Relaxed structures: P42/mnm MoO2(100) on I41/amd Mg2NF(100)

6 cells of MoO2(100) on 2 of Mg2NF(100), with [001] along [010]; the film is strained by +2.4% and +1.7% in the plane and −3.0% along its normal. The learned potential PET-MAD placed the film on the substrate, for up to three pairs of terminations. DFT then relaxed up to 6 Å on each side of the interface, with the rest of the substrate held and the rest of the film rigid, and the same atoms of each slab alone.

The interface (36 F, 72 Mg, 30 Mo, 36 N and 60 O atoms), relaxed in r2SCAN+rVV10:
234
Lattice="8.3123 0 0 0 9.9865 0 0 0 44.8" pbc="T T F"
F 2.077 7.616 6.842
F 6.233 7.616 6.842
F 4.151 9.858 6.841
F 8.307 9.858 6.841
Mg 4.152 2.887 6.902
Mg 8.309 2.887 6.902
Mg 2.074 4.595 6.904
Mg 6.23 4.595 6.904
Mg 2.077 0.443 7.019
Mg 6.233 0.443 7.019
N 2.075 2.478 6.991
N 6.231 2.478 6.991
N 4.152 5.004 6.99
N 8.308 5.004 6.99
Mg 4.149 7.041 7.018
Mg 8.305 7.041 7.018
N 2.075 0.006 9.049
N 6.231 0.006 9.049
N 4.154 7.48 9.049
N 8.31 7.48 9.049
Mg 2.076 7.857 9.02
Mg 6.232 7.857 9.02
Mg 4.154 9.614 9.023
Mg 8.31 9.614 9.023
Mg 2.076 2.165 9.076
Mg 6.232 2.165 9.076
F 4.154 2.517 9.098
F 8.31 2.517 9.098
F 2.076 4.97 9.097
F 6.232 4.97 9.097
Mg 4.154 5.32 9.076
Mg 8.31 5.32 9.076
Mg 2.077 0.367 11.141
Mg 6.233 0.367 11.141
Mg 4.155 7.12 11.141
Mg 8.311 7.12 11.141
F 2.077 7.51 11.132
F 6.233 7.51 11.132
F 0 9.967 11.13
F 4.156 9.967 11.13
N 2.077 2.494 11.161
N 6.234 2.494 11.161
Mg 4.155 2.865 11.154
Mg 8.311 2.865 11.154
Mg 2.077 4.623 11.154
Mg 6.233 4.623 11.154
N 4.155 4.994 11.161
N 8.311 4.994 11.161
N 2.078 0 13.228
N 6.234 0 13.228
Mg 2.078 2.128 13.228
Mg 6.234 2.128 13.228
F 0 2.497 13.228
F 4.156 2.497 13.228
F 2.078 4.993 13.228
F 6.234 4.993 13.228
Mg 0 5.362 13.228
Mg 4.156 5.362 13.228
N 0 7.49 13.228
N 4.156 7.49 13.228
Mg 2.078 7.859 13.228
Mg 6.234 7.859 13.228
Mg 0 9.618 13.228
Mg 4.156 9.618 13.228
F 0 0 15.306
F 4.156 0 15.306
Mg 2.078 0.369 15.306
Mg 6.234 0.369 15.306
N 2.078 2.497 15.306
N 6.234 2.497 15.306
Mg 0 2.865 15.306
Mg 4.156 2.865 15.306
Mg 2.078 4.625 15.306
Mg 6.234 4.625 15.306
N 0 4.993 15.306
N 4.156 4.993 15.306
Mg 0 7.121 15.306
Mg 4.156 7.121 15.306
F 2.078 7.49 15.306
F 6.234 7.49 15.306
N 2.078 0 17.384
N 6.234 0 17.384
Mg 2.078 2.128 17.384
Mg 6.234 2.128 17.384
F 0 2.497 17.384
F 4.156 2.497 17.384
F 2.078 4.993 17.384
F 6.234 4.993 17.384
Mg 0 5.362 17.384
Mg 4.156 5.362 17.384
N 0 7.49 17.384
N 4.156 7.49 17.384
Mg 2.078 7.859 17.384
Mg 6.234 7.859 17.384
Mg 0 9.618 17.384
Mg 4.156 9.618 17.384
N 2.091 2.501 19.447
N 6.228 2.491 19.449
Mg 4.156 2.9 19.43
Mg 2.074 4.617 19.448
N 4.152 5.039 19.429
Mg 6.232 0.333 19.462
Mg 2.093 0.356 19.485
Mg 0.003 2.827 19.51
Mg 6.234 4.624 19.477
N 8.307 4.995 19.516
Mg 0.006 7.144 19.524
Mg 4.135 7.193 19.47
F 2.077 7.513 19.523
F 6.22 7.479 19.53
F 4.154 9.739 19.466
F 0.014 9.92 19.478
F 4.157 2.695 21.419
Mg 4.091 5.377 21.427
Mg 6.094 2.078 21.524
F 0.051 2.265 21.49
N 6.203 9.941 21.507
N 2.135 0.014 21.554
Mg 2.226 2.164 21.575
F 2.188 4.971 21.645
Mg 0.113 5.341 21.579
Mg 4.161 9.586 21.574
Mg 0.01 9.688 21.558
N 8.304 7.453 21.699
Mg 6.243 7.854 21.66
F 5.936 4.924 21.799
N 4.134 7.403 21.765
Mg 2.041 7.886 21.784
F 0.052 0.344 23.462
N 6.174 2.328 23.525
Mg 8.301 2.519 23.515
N 8.237 4.778 23.496
N 2.232 2.503 23.649
Mg 2.085 0.35 23.686
Mg 6.311 0.294 23.657
Mg 6.358 4.282 23.704
F 4.205 9.704 23.707
Mg 8.033 6.831 23.844
F 6.248 7.998 23.792
Mg 4.141 7.714 23.903
F 2.117 8.104 23.867
Mg 1.767 4.412 24.051
Mg 4.251 2.484 24.299
N 5.029 4.367 25.337
O 6.996 0.509 25.646
O 1.64 5.717 25.632
O 1.601 0.515 25.666
O 4.159 6.824 25.705
O 4.298 1.171 25.822
O 7.238 6.41 25.753
Mo 5.579 5.485 26.548
Mo 0.146 0.571 27.027
Mo 0.256 5.789 27.023
Mo 3.084 5.811 26.988
Mo 2.873 0.694 27.107
Mo 5.753 0.738 27.089
O 7.177 4.606 27.67
O 1.601 4.55 27.807
O 4.301 4.65 27.935
O 4.343 9.592 27.909
O 1.517 9.523 27.995
O 7.079 9.56 28.012
O 0.175 2.107 28.084
O 5.744 2.224 28.149
O 2.917 2.161 28.178
O 0.211 7.148 28.238
O 5.694 7.076 28.157
O 2.926 7.139 28.274
Mo 1.466 3.186 29.309
Mo 7.205 3.193 29.299
Mo 4.46 8.08 29.328
Mo 6.947 8.073 29.338
Mo 4.327 3.196 29.36
Mo 1.58 8.153 29.443
O 5.756 4.236 30.337
O 2.915 4.23 30.353
O 0.176 4.281 30.361
O 0.169 9.176 30.394
O 2.944 9.205 30.38
O 5.712 9.212 30.425
O 1.543 1.73 30.61
O 7.123 1.746 30.602
O 4.323 1.753 30.607
O 4.342 6.698 30.646
O 1.558 6.724 30.675
O 7.088 6.701 30.658
Mo 0.174 0.673 31.712
Mo 2.945 0.673 31.712
Mo 5.716 0.673 31.712
Mo 0.174 5.667 31.712
Mo 2.945 5.667 31.712
Mo 5.716 5.667 31.712
O 1.559 4.643 32.812
O 4.329 4.643 32.812
O 7.1 4.643 32.812
O 1.559 9.636 32.812
O 4.329 9.636 32.812
O 7.1 9.636 32.812
O 0.172 2.136 33.045
O 2.943 2.136 33.045
O 5.714 2.136 33.045
O 0.172 7.129 33.045
O 2.943 7.129 33.045
O 5.714 7.129 33.045
Mo 1.557 3.189 34.056
Mo 4.328 3.189 34.056
Mo 7.099 3.189 34.056
Mo 1.557 8.182 34.056
Mo 4.328 8.182 34.056
Mo 7.099 8.182 34.056
O 0.174 4.196 35.241
O 2.945 4.196 35.241
O 5.715 4.196 35.241
O 0.174 9.189 35.241
O 2.945 9.189 35.241
O 5.715 9.189 35.241
O 1.555 1.777 35.534
O 4.325 1.777 35.534
O 7.096 1.777 35.534
O 1.555 6.77 35.534
O 4.325 6.77 35.534
O 7.096 6.77 35.534
Mo 0.172 0.641 36.412
Mo 2.942 0.641 36.412
Mo 5.713 0.641 36.412
Mo 0.172 5.634 36.412
Mo 2.942 5.634 36.412
Mo 5.713 5.634 36.412
O 1.554 0.504 37.726
O 4.325 0.504 37.726
O 7.096 0.504 37.726
O 1.554 5.497 37.726
O 4.325 5.497 37.726
O 7.096 5.497 37.726

The strained slab of P42/mnm MoO2(100) alone (30 Mo and 60 O atoms), relaxed in r2SCAN+rVV10:
90
Lattice="8.3123 0 0 0 9.9865 0 0 0 25.6" pbc="T T F"
O 1.389 1.197 6.773
O 4.159 1.198 6.773
O 6.93 1.197 6.773
O 1.388 6.191 6.773
O 4.159 6.19 6.772
O 6.93 6.191 6.773
Mo 0.003 0.915 8.091
Mo 2.774 0.915 8.091
Mo 5.545 0.915 8.091
Mo 0.003 5.909 8.091
Mo 2.775 5.908 8.091
Mo 5.545 5.908 8.091
O 1.389 4.712 8.887
O 4.16 4.712 8.887
O 6.93 4.712 8.887
O 1.389 9.706 8.887
O 4.16 9.705 8.887
O 6.93 9.705 8.887
O 0.004 2.33 9.255
O 2.775 2.33 9.255
O 5.545 2.33 9.255
O 0.004 7.323 9.255
O 2.775 7.323 9.255
O 5.545 7.323 9.255
Mo 1.389 3.366 10.435
Mo 4.16 3.366 10.435
Mo 6.931 3.366 10.435
Mo 1.39 8.359 10.435
Mo 4.16 8.359 10.435
Mo 6.931 8.359 10.435
O 0.003 4.464 11.436
O 2.774 4.464 11.436
O 5.545 4.464 11.436
O 0.003 9.457 11.436
O 2.774 9.457 11.436
O 5.545 9.457 11.436
O 1.389 1.958 11.716
O 4.16 1.958 11.717
O 6.931 1.958 11.716
O 1.389 6.951 11.716
O 4.16 6.951 11.716
O 6.931 6.951 11.716
Mo 0.005 0.89 12.795
Mo 2.776 0.89 12.795
Mo 5.546 0.89 12.795
Mo 0.005 5.883 12.795
Mo 2.776 5.883 12.795
Mo 5.546 5.883 12.795
O 1.389 4.86 13.895
O 4.16 4.86 13.895
O 6.931 4.86 13.895
O 1.389 9.853 13.895
O 4.16 9.853 13.895
O 6.931 9.853 13.895
O 0.003 2.352 14.128
O 2.774 2.352 14.128
O 5.545 2.352 14.128
O 0.003 7.346 14.128
O 2.774 7.346 14.128
O 5.545 7.346 14.128
Mo 1.388 3.406 15.139
Mo 4.159 3.406 15.139
Mo 6.929 3.406 15.139
Mo 1.388 8.399 15.139
Mo 4.159 8.399 15.139
Mo 6.929 8.399 15.139
O 0.004 4.412 16.324
O 2.775 4.412 16.324
O 5.546 4.412 16.324
O 0.004 9.406 16.324
O 2.775 9.406 16.324
O 5.546 9.406 16.324
O 1.385 1.994 16.617
O 4.156 1.994 16.617
O 6.927 1.994 16.617
O 1.385 6.987 16.617
O 4.156 6.987 16.617
O 6.927 6.987 16.617
Mo 0.002 0.858 17.495
Mo 2.773 0.858 17.495
Mo 5.543 0.858 17.495
Mo 0.002 5.851 17.495
Mo 2.773 5.851 17.495
Mo 5.543 5.851 17.495
O 1.385 0.72 18.809
O 4.155 0.72 18.809
O 6.926 0.72 18.809
O 1.385 5.714 18.809
O 4.155 5.714 18.809
O 6.926 5.714 18.809
